Relaxed structures: Im-3m Li(111) on P63/mcm Y5Ge3(0001)

3 cells of Li(111) on 1 of Y5Ge3(0001), with [1-21] along [11-20]; the film is strained by −0.4% and −0.4% in the plane and +0.3% along its normal. The learned potential PET-MAD placed the film on the substrate, for up to three pairs of terminations. DFT then relaxed up to 6 Å on each side of the interface, with the rest of the substrate held and the rest of the film rigid, and the same atoms of each slab alone.

The interface (Ge12Li36Y20), relaxed in r2SCAN+rVV10:
68
Lattice="8.4734 0 0 -4.2367 7.3382 0 0 0 38.4" pbc="T T F"
Y 1.148 1.993 7.622
Y 5.385 5.347 7.621
Y 1.937 7.337 7.625
Ge 3.178 0 7.748
Ge 6.881 2.754 7.752
Ge 2.644 4.581 7.751
Y 4.235 2.445 9.008
Y -0.002 4.892 9.008
Y 2.085 0 10.71
Ge 5.152 0 10.695
Y -1.04 1.806 10.713
Ge 1.665 2.878 10.691
Ge -2.573 4.461 10.694
Y 3.194 5.534 10.71
Y 4.237 2.446 12.302
Y 0 4.892 12.302
Y 1.039 1.798 13.874
Ge 6.803 2.888 13.924
Ge 2.576 4.46 13.915
Y 5.266 5.551 13.878
Ge -0.899 7.335 13.921
Y 2.177 7.335 13.871
Y 4.239 2.446 15.528
Y 0.006 4.902 15.529
Y 2.089 0.003 16.989
Y -1.039 1.81 16.984
Y 3.192 5.525 16.993
Ge 5.101 0 17.181
Ge 1.685 2.915 17.187
Ge -2.548 4.417 17.169
Y 4.255 2.439 18.833
Y -0.013 4.891 18.834
Li 1.028 1.771 19.638
Li 5.263 5.544 19.633
Li 2.187 7.325 19.632
Li 3.119 0.002 20.861
Li -1.538 2.682 20.867
Li 2.648 4.574 20.864
Li 4.242 7.3 21.681
Li 4.251 2.433 22.118
Li 0.009 4.878 22.119
Li 1.389 2.358 22.661
Li -2.834 4.927 22.666
Li 1.492 7.323 22.669
Li -1.381 2.428 23.783
Li 2.835 4.846 23.764
Li -1.381 7.322 23.782
Li -4.209 7.302 24.735
Li 4.285 2.428 24.928
Li 0.036 4.88 24.928
Li 1.455 2.422 25.854
Li -2.782 4.868 25.854
Li 1.455 7.314 25.854
Li -1.366 2.424 26.728
Li 2.871 4.87 26.728
Li -1.366 7.316 26.728
Li 4.285 2.423 27.862
Li 0.048 4.869 27.862
Li -4.189 7.315 27.862
Li 1.458 2.42 28.887
Li -2.779 4.866 28.887
Li 1.458 7.312 28.887
Li -1.36 2.418 29.549
Li 2.877 4.864 29.549
Li -1.36 7.31 29.549
Li 4.289 2.415 30.901
Li 0.053 4.861 30.901
Li -4.184 7.307 30.901

The strained slab of Im-3m Li(111) alone (Li36), relaxed in r2SCAN+rVV10:
36
Lattice="8.4734 0 0 -4.2367 7.3382 0 0 0 25.6" pbc="T T F"
Li 1.458 2.443 7.215
Li 5.656 4.854 7.234
Li 1.448 7.247 7.209
Li 7.096 2.383 8.445
Li 2.851 4.854 8.516
Li -1.372 7.319 8.461
Li 4.284 2.408 9.185
Li 0.008 4.844 9.159
Li -4.189 7.295 9.192
Li 1.451 2.417 10.245
Li 1.444 7.279 10.24
Li -2.783 4.848 10.256
Li -1.372 2.398 11.282
Li 2.882 4.862 11.318
Li -1.369 7.308 11.29
Li 4.286 2.41 12.217
Li 0.05 4.854 12.2
Li -4.184 7.304 12.224
Li 1.462 2.401 13.334
Li -2.775 4.847 13.334
Li 1.462 7.293 13.334
Li -1.359 2.403 14.208
Li 2.877 4.849 14.208
Li -1.359 7.295 14.208
Li 4.292 2.401 15.342
Li 0.055 4.847 15.342
Li -4.182 7.293 15.342
Li 1.465 2.399 16.367
Li -2.772 4.845 16.367
Li 1.465 7.291 16.367
Li -1.353 2.397 17.029
Li 2.884 4.843 17.029
Li -1.353 7.289 17.029
Li 4.296 2.393 18.381
Li 0.059 4.84 18.381
Li -4.178 7.286 18.381

The interface (Ge12Li36Y20), relaxed in r2SCAN+rVV10:
68
Lattice="8.4734 0 0 -4.2367 7.3382 0 0 0 38.4" pbc="T T F"
Y 4.236 2.448 7.246
Y -0.004 4.887 7.245
Ge 6.75 2.98 8.618
Ge 2.515 4.354 8.613
Ge -0.791 7.335 8.607
Y 6.417 0 8.947
Y 1.03 1.784 8.951
Y -3.207 5.556 8.955
Y 4.238 2.44 10.412
Y 0.001 4.893 10.411
Ge 5.138 0 12.016
Ge 1.672 2.89 12.013
Ge -2.566 4.448 12.016
Y 2.053 0 12.14
Y -1.026 1.778 12.138
Y 3.208 5.559 12.139
Y 4.237 2.446 13.66
Y 0 4.892 13.66
Y 6.406 0.002 15.276
Y 1.042 1.804 15.261
Ge 6.805 2.886 15.254
Ge 2.575 4.461 15.262
Y -3.201 5.549 15.277
Ge -0.903 7.337 15.254
Y 4.235 2.446 16.898
Y 0 4.89 16.899
Y 2.136 0.001 18.398
Ge 5.135 0.004 18.379
Y -1.067 1.851 18.393
Ge 1.671 2.895 18.387
Ge -2.565 4.448 18.381
Y 3.164 5.481 18.4
Li 4.256 2.433 19.921
Li -0.028 4.899 19.922
Li 0.001 0.032 20.929
Li 5.567 0.005 20.968
Li 1.465 2.54 20.964
Li -2.794 4.841 20.968
Li 2.794 0.011 22.169
Li -1.403 2.44 22.168
Li 2.851 4.956 22.186
Li 4.249 2.449 23.107
Li -0.02 4.919 23.109
Li 0.002 0.016 23.502
Li 5.643 0.038 24.017
Li 1.424 2.493 24.014
Li -2.807 4.91 24.02
Li 2.839 0.043 25.168
Li -1.4 2.489 25.17
Li 2.836 4.935 25.179
Li 0.01 0.04 26.224
Li 4.247 2.487 26.224
Li 0.01 4.933 26.224
Li 5.663 0.042 27.098
Li 1.426 2.488 27.098
Li -2.811 4.934 27.098
Li 2.84 0.041 28.232
Li -1.396 2.487 28.232
Li 2.84 4.933 28.232
Li 0.013 0.038 29.257
Li 4.25 2.484 29.257
Li 0.013 4.93 29.257
Li 5.669 0.036 29.919
Li 1.433 2.482 29.919
Li -2.804 4.928 29.919
Li 2.845 0.033 31.271
Li -1.392 2.479 31.271
Li 2.845 4.925 31.271

The interface (Ge12Li36Y20), relaxed in r2SCAN+rVV10:
68
Lattice="8.4734 0 0 -4.2367 7.3382 0 0 0 38.4" pbc="T T F"
Y 4.237 2.449 7.05
Ge 3.337 0.127 8.513
Ge 6.695 2.821 8.517
Ge 2.681 4.383 8.516
Y 0.992 1.869 8.667
Y -3.112 5.542 8.666
Y 2.125 7.264 8.661
Y -0.001 4.894 9.902
Y 4.236 2.442 10.181
Y -1.029 1.789 11.734
Ge 1.64 2.892 11.672
Ge -2.548 4.474 11.67
Y 3.2 5.551 11.733
Y -2.173 7.334 11.734
Ge 0.914 7.309 11.673
Y 4.237 2.446 13.282
Y 0 4.892 13.282
Y 1.042 1.805 14.841
Y 2.169 7.331 14.843
Ge 3.329 0.005 14.881
Ge 6.801 2.877 14.894
Ge 2.591 4.452 14.889
Y -3.2 5.542 14.901
Y 0.033 4.93 16.462
Y 4.205 2.426 16.572
Y 7.446 1.774 17.87
Y 2.101 0.037 18.015
Ge -2.525 4.425 18.021
Y 3.208 5.517 18.014
Ge 1.63 2.935 18.114
Ge 0.874 7.313 18.112
Li 4.876 2.352 19.696
Y -0.123 4.84 19.676
Li 5.282 5.317 20.541
Li 2.028 7.275 20.529
Li 2.416 3.205 20.679
Li 0.462 1.012 20.841
Li 3.254 0.317 21.863
Li -1.482 2.884 22.103
Li 3.24 5.543 22.334
Li 0.608 5.102 22.464
Li -2.3 5.556 23.324
Li 5.712 0.478 23.445
Li 1.459 2.76 23.411
Li 4.315 3.08 23.632
Li 0.094 0.417 24.093
Li 0.199 5.51 24.791
Li 2.991 0.678 25.212
Li -1.337 3.012 25.211
Li 3.046 5.378 25.293
Li 5.794 0.612 26.399
Li 1.557 3.059 26.399
Li -2.679 5.505 26.399
Li 0.149 0.615 27.273
Li 4.385 3.061 27.273
Li 0.149 5.507 27.273
Li 2.973 0.617 28.407
Li -1.264 3.063 28.407
Li 2.973 5.509 28.407
Li 5.794 0.616 29.432
Li 1.557 3.062 29.432
Li -2.68 5.508 29.432
Li 0.146 0.623 30.094
Li 4.383 3.069 30.094
Li 0.146 5.516 30.094
Li 2.968 0.625 31.446
Li -1.269 3.071 31.446
Li 2.968 5.517 31.446
